Relaxed structures: Pm-3m NbRh3(110) on Cc Cu2GeS3(010)

2 cells of NbRh3(110) on 1 of Cu2GeS3(010), with [1-1-1] along [100]; the film is strained by −3.6% and −4.4% in the plane and +3.3% along its normal. The learned potential PET-MAD placed the film on the substrate, for up to three pairs of terminations. DFT then relaxed up to 6 Å on each side of the interface, with the rest of the substrate held and the rest of the film rigid, and the same atoms of each slab alone.

The interface (16 Cu, 8 Ge, 10 Nb, 30 Rh and 24 S atoms), relaxed in r2SCAN+rVV10:
88
Lattice="6.4006 0 0 2.0957 6.0674 0 0 0 50.4" pbc="T T F"
S 4.347 5.29 7.599
S 6.481 2.336 7.692
Ge 4.618 3.259 8.28
Cu 0.426 0.239 8.387
S 3.253 2.242 9.647
Cu 5.266 6.007 9.59
Cu 1.083 2.986 9.67
S 7.461 5.287 9.741
Cu 4.253 3.042 11.55
S 4.297 5.325 11.549
Ge 2.177 5.94 11.519
S 6.411 2.219 11.566
S 3.251 2.277 13.438
S 7.448 5.258 13.417
Cu 5.296 6.067 13.445
Ge 1.139 2.917 13.471
S 6.424 2.263 15.258
Cu 4.281 3.032 15.311
S 4.271 5.297 15.319
Cu 2.129 6.066 15.265
Cu 1.048 3.033 17.131
S 7.499 5.311 17.138
Ge 5.387 5.951 17.105
S 3.2 2.224 17.16
S 6.451 2.277 19.023
S 4.248 5.258 19.002
Cu 2.096 6.067 19.03
Ge 4.34 2.917 19.056
S 3.224 2.263 20.843
Cu 1.081 3.032 20.896
S 7.472 5.297 20.904
Cu 5.329 6.066 20.851
S 6.4 2.224 22.745
Cu 4.249 3.033 22.716
S 4.299 5.311 22.724
Ge 2.187 5.951 22.69
S 3.239 2.261 24.557
S 7.446 5.255 24.564
Ge 1.129 2.908 24.673
Cu 5.273 6.058 24.661
Cu 4.298 3.226 26.315
Cu 2.319 6.06 26.32
S 6.348 2.235 26.453
S 4.417 5.405 26.696
S 3.026 2.186 27.916
S 7.366 5.115 27.899
Cu 7.087 2.701 28.687
Rh 2.945 4.322 28.883
Rh 4.92 1.163 29.008
Ge 4.87 5.7 29.156
Rh 0.818 0.594 30.329
Rh 5.14 3.528 30.323
Nb 2.897 2.128 30.394
Nb 7.262 4.998 30.388
Rh 5.088 1.284 31.726
Rh 2.971 4.341 31.734
Rh 7.217 2.804 31.81
Rh 5.074 5.844 31.824
Nb 0.842 0.548 33.173
Rh 2.978 2.062 33.181
Nb 5.101 3.566 33.173
Rh 7.227 5.096 33.177
Rh 5.11 1.299 34.584
Rh 7.236 2.818 34.578
Rh 2.963 4.337 34.572
Rh 5.086 5.852 34.584
Rh 0.854 0.545 35.987
Nb 2.978 2.062 35.987
Rh 5.102 3.579 35.987
Nb 7.226 5.095 35.987
Rh 5.116 1.304 37.381
Rh 7.243 2.822 37.368
Rh 2.964 4.337 37.381
Rh 5.09 5.856 37.368
Nb 0.851 0.543 38.793
Rh 2.977 2.061 38.779
Nb 5.1 3.576 38.793
Rh 7.225 5.094 38.779
Rh 7.219 2.805 40.124
Rh 5.066 5.839 40.124
Rh 5.1 1.294 40.191
Rh 2.948 4.327 40.191
Rh 0.868 0.556 41.552
Nb 2.908 2.014 41.597
Rh 5.117 3.59 41.552
Nb 7.156 5.047 41.597
Rh 4.923 1.167 42.832
Rh 2.77 4.2 42.832

The strained slab of Pm-3m NbRh3(110) alone (10 Nb and 30 Rh atoms), relaxed in r2SCAN+rVV10:
40
Lattice="6.4006 0 0 2.0957 6.0674 0 0 0 26.88" pbc="T T F"
Rh 4.921 1.174 6.575
Rh 2.769 4.207 6.575
Rh 0.877 0.569 7.846
Nb 2.901 2.018 7.828
Rh 5.125 3.602 7.847
Nb 7.15 5.051 7.828
Rh 5.115 1.31 9.219
Rh 2.963 4.344 9.219
Rh 7.224 2.817 9.265
Rh 5.072 5.851 9.265
Nb 0.856 0.555 10.619
Rh 2.975 2.067 10.621
Nb 5.105 3.589 10.62
Rh 7.223 5.101 10.62
Rh 5.126 1.319 12.042
Rh 2.974 4.353 12.042
Rh 7.251 2.836 12.053
Rh 5.098 5.869 12.053
Rh 0.861 0.558 13.443
Nb 2.985 2.075 13.443
Rh 5.109 3.592 13.443
Nb 7.233 5.108 13.443
Rh 5.123 1.317 14.837
Rh 7.249 2.835 14.825
Rh 2.971 4.35 14.837
Rh 5.097 5.869 14.825
Nb 0.858 0.556 16.25
Rh 2.983 2.074 16.236
Nb 5.106 3.59 16.25
Rh 7.232 5.107 16.236
Rh 5.107 1.307 17.648
Rh 7.225 2.818 17.58
Rh 2.954 4.34 17.648
Rh 5.073 5.852 17.58
Rh 0.875 0.569 19.008
Rh 5.123 3.603 19.008
Nb 2.914 2.026 19.053
Nb 7.162 5.06 19.053
Rh 4.929 1.18 20.288
Rh 2.777 4.213 20.288

The interface (16 Cu, 8 Ge, 10 Nb, 30 Rh and 24 S atoms), relaxed in r2SCAN+rVV10:
88
Lattice="6.4006 0 0 2.0957 6.0674 0 0 0 50.4" pbc="T T F"
S 4.347 5.29 7.664
S 6.481 2.336 7.757
Ge 4.618 3.259 8.345
Cu 0.426 0.239 8.452
S 3.253 2.242 9.713
Cu 1.083 2.986 9.735
Cu 5.266 6.007 9.655
S 7.461 5.287 9.806
S 6.411 2.219 11.631
Cu 4.253 3.042 11.615
S 4.297 5.325 11.614
Ge 2.177 5.94 11.584
S 3.251 2.277 13.503
Ge 1.139 2.917 13.536
S 7.448 5.258 13.482
Cu 5.296 6.067 13.51
S 6.424 2.263 15.323
Cu 2.129 6.066 15.331
Cu 4.281 3.032 15.376
S 4.271 5.297 15.384
S 3.2 2.224 17.225
Cu 1.048 3.033 17.196
S 7.499 5.311 17.203
Ge 5.387 5.951 17.17
S 6.451 2.277 19.088
Ge 4.34 2.917 19.122
S 4.248 5.258 19.067
Cu 2.096 6.067 19.096
S 3.224 2.263 20.908
Cu 5.329 6.066 20.916
Cu 1.081 3.032 20.961
S 7.472 5.297 20.969
S 6.4 2.224 22.81
Cu 4.249 3.033 22.781
S 4.299 5.311 22.789
Ge 2.187 5.951 22.755
S 3.238 2.249 24.619
S 7.427 5.251 24.629
Ge 1.139 2.91 24.72
Cu 5.294 6.062 24.704
Cu 4.292 3.114 26.387
Cu 2.216 6.055 26.371
S 6.409 2.265 26.511
S 4.328 5.336 26.628
S 3.332 2.343 28.263
S 7.582 5.372 28.25
Cu 7.322 2.901 28.529
Ge 4.356 5.357 28.947
Rh 0.398 0.397 30.032
Rh 4.786 3.232 30.038
Nb 2.593 1.784 30.371
Nb 6.821 4.855 30.367
Rh 6.833 2.556 31.608
Rh 2.579 4.086 31.608
Rh 4.662 5.575 31.618
Rh 4.715 1.041 31.686
Nb 0.433 0.284 33.067
Rh 2.556 1.8 33.079
Nb 4.695 3.298 33.068
Rh 6.818 4.815 33.076
Rh 4.699 1.03 34.481
Rh 6.824 2.549 34.48
Rh 2.546 4.064 34.488
Rh 4.676 5.584 34.467
Rh 0.441 0.275 35.874
Nb 2.565 1.792 35.874
Rh 4.689 3.309 35.874
Nb 6.813 4.826 35.874
Rh 4.703 1.033 37.283
Rh 6.827 2.55 37.283
Rh 2.551 4.067 37.283
Rh 4.675 5.584 37.283
Nb 0.439 0.275 38.689
Rh 2.564 1.792 38.655
Nb 4.688 3.308 38.689
Rh 6.812 4.825 38.655
Rh 4.7 1.03 40.055
Rh 6.83 2.552 40.054
Rh 2.548 4.064 40.055
Rh 4.677 5.586 40.054
Rh 0.441 0.274 41.401
Rh 4.689 3.308 41.401
Nb 2.563 1.789 41.528
Nb 6.811 4.822 41.528
Rh 4.699 1.03 42.77
Rh 6.832 2.549 42.77
Rh 2.547 4.063 42.77
Rh 4.679 5.582 42.77

The strained slab of Pm-3m NbRh3(110) alone (10 Nb and 30 Rh atoms), relaxed in r2SCAN+rVV10:
40
Lattice="6.4006 0 0 2.0957 6.0674 0 0 0 25.6" pbc="T T F"
Rh 0.431 0.271 6.54
Rh 4.679 3.304 6.54
Nb 2.555 1.788 6.672
Nb 6.803 4.821 6.672
Rh 4.696 1.03 7.819
Rh 6.815 2.545 7.819
Rh 2.543 4.064 7.819
Rh 4.663 5.579 7.819
Nb 0.431 0.271 9.325
Rh 2.555 1.787 9.265
Nb 4.679 3.304 9.325
Rh 6.803 4.821 9.265
Rh 4.689 1.026 10.722
Rh 6.822 2.549 10.722
Rh 2.537 4.06 10.722
Rh 4.67 5.582 10.722
Rh 0.431 0.271 12.125
Nb 2.555 1.787 12.125
Rh 4.679 3.304 12.125
Nb 6.803 4.821 12.125
Rh 4.694 1.029 13.535
Rh 6.818 2.546 13.535
Rh 2.541 4.063 13.535
Rh 4.665 5.58 13.535
Nb 0.43 0.27 14.94
Rh 2.555 1.787 14.907
Nb 4.678 3.304 14.94
Rh 6.803 4.821 14.907
Rh 4.691 1.026 16.306
Rh 6.82 2.547 16.305
Rh 2.538 4.059 16.306
Rh 4.668 5.581 16.305
Rh 0.432 0.269 17.652
Rh 4.68 3.303 17.652
Nb 2.553 1.784 17.779
Nb 6.801 4.818 17.779
Rh 4.69 1.025 19.022
Rh 6.822 2.544 19.021
Rh 2.537 4.059 19.022
Rh 4.67 5.578 19.021

The interface (16 Cu, 8 Ge, 10 Nb, 30 Rh and 24 S atoms), relaxed in r2SCAN+rVV10:
88
Lattice="6.4006 0 0 2.0957 6.0674 0 0 0 50.4" pbc="T T F"
S 4.347 5.29 7.696
S 6.481 2.336 7.789
Ge 4.618 3.259 8.376
Cu 0.426 0.239 8.483
S 3.253 2.242 9.744
Cu 5.266 6.007 9.687
Cu 1.083 2.986 9.767
S 7.461 5.287 9.837
Cu 4.253 3.042 11.646
S 4.297 5.325 11.646
Ge 2.177 5.94 11.616
S 6.411 2.219 11.662
S 3.251 2.277 13.535
S 7.448 5.258 13.513
Cu 5.296 6.067 13.542
Ge 1.139 2.917 13.568
S 6.424 2.263 15.354
Cu 4.281 3.032 15.408
S 4.271 5.297 15.415
Cu 2.129 6.066 15.362
Cu 1.048 3.033 17.228
S 7.499 5.311 17.235
Ge 5.387 5.951 17.202
S 3.2 2.224 17.256
S 6.451 2.277 19.12
S 4.248 5.258 19.098
Cu 2.096 6.067 19.127
Ge 4.34 2.917 19.153
S 3.224 2.263 20.939
Cu 5.329 6.066 20.947
Cu 1.081 3.032 20.993
S 7.472 5.297 21
S 6.4 2.224 22.841
Cu 4.249 3.033 22.813
S 4.299 5.311 22.82
Ge 2.187 5.951 22.787
S 3.231 2.236 24.645
S 7.422 5.243 24.659
Cu 5.287 6.045 24.747
Ge 1.13 2.9 24.754
Cu 4.301 3.08 26.402
Cu 2.192 6.065 26.395
S 6.422 2.267 26.56
S 4.297 5.307 26.661
S 3.315 2.365 28.309
S 7.611 5.328 28.301
Cu 1.102 3.022 28.465
Ge 4.44 5.411 28.928
Rh 0.209 0.04 30.137
Rh 4.399 3.157 30.139
Rh 2.391 1.544 30.202
Rh 6.53 4.731 30.2
Nb 6.597 2.378 31.384
Rh 2.305 3.884 31.62
Rh 4.488 0.872 31.661
Nb 4.424 5.398 31.664
Rh 0.209 0.111 32.977
Rh 2.312 1.622 32.967
Rh 4.467 3.132 32.976
Rh 6.577 4.631 32.966
Nb 4.465 0.856 34.351
Rh 6.591 2.374 34.364
Nb 2.318 3.893 34.352
Rh 4.441 5.409 34.381
Rh 0.207 0.101 35.782
Rh 2.331 1.617 35.782
Rh 4.455 3.134 35.782
Rh 6.58 4.651 35.782
Rh 4.47 0.859 37.191
Nb 6.594 2.376 37.191
Rh 2.317 3.893 37.191
Nb 4.441 5.41 37.191
Rh 0.209 0.101 38.595
Rh 2.33 1.616 38.595
Rh 4.457 3.135 38.595
Rh 6.578 4.649 38.595
Nb 4.469 0.859 39.984
Rh 6.593 2.375 40.035
Nb 2.317 3.892 39.984
Rh 4.441 5.409 40.035
Rh 0.212 0.103 41.449
Rh 2.327 1.613 41.448
Rh 4.46 3.137 41.449
Rh 6.575 4.647 41.448
Rh 4.469 0.858 42.736
Nb 6.595 2.374 42.668
Rh 2.317 3.892 42.736
Nb 4.442 5.408 42.668

The strained slab of Pm-3m NbRh3(110) alone (10 Nb and 30 Rh atoms), relaxed in r2SCAN+rVV10:
40
Lattice="6.4006 0 0 2.0957 6.0674 0 0 0 25.6" pbc="T T F"
Rh 0.183 0.081 6.57
Rh 2.292 1.591 6.57
Rh 4.431 3.115 6.57
Rh 6.54 4.624 6.57
Nb 6.562 2.353 7.795
Nb 4.409 5.386 7.795
Rh 4.438 0.836 7.939
Rh 2.285 3.87 7.939
Rh 0.181 0.081 9.288
Rh 2.294 1.591 9.288
Rh 4.429 3.115 9.288
Rh 6.543 4.625 9.288
Nb 4.438 0.836 10.657
Rh 6.562 2.353 10.675
Nb 2.285 3.87 10.657
Rh 4.41 5.387 10.675
Rh 0.176 0.078 12.066
Rh 2.3 1.595 12.066
Rh 4.424 3.111 12.066
Rh 6.548 4.628 12.066
Rh 4.438 0.836 13.476
Nb 6.562 2.353 13.476
Rh 2.285 3.87 13.476
Nb 4.41 5.387 13.476
Rh 0.177 0.078 14.88
Rh 2.298 1.593 14.88
Rh 4.425 3.112 14.88
Rh 6.546 4.627 14.88
Nb 4.438 0.836 16.269
Rh 6.561 2.353 16.32
Nb 2.285 3.869 16.269
Rh 4.409 5.386 16.32
Rh 0.18 0.08 17.734
Rh 2.295 1.59 17.733
Rh 4.429 3.114 17.734
Rh 6.543 4.624 17.733
Rh 4.437 0.835 19.021
Nb 6.563 2.351 18.953
Rh 2.285 3.869 19.021
Nb 4.41 5.385 18.953
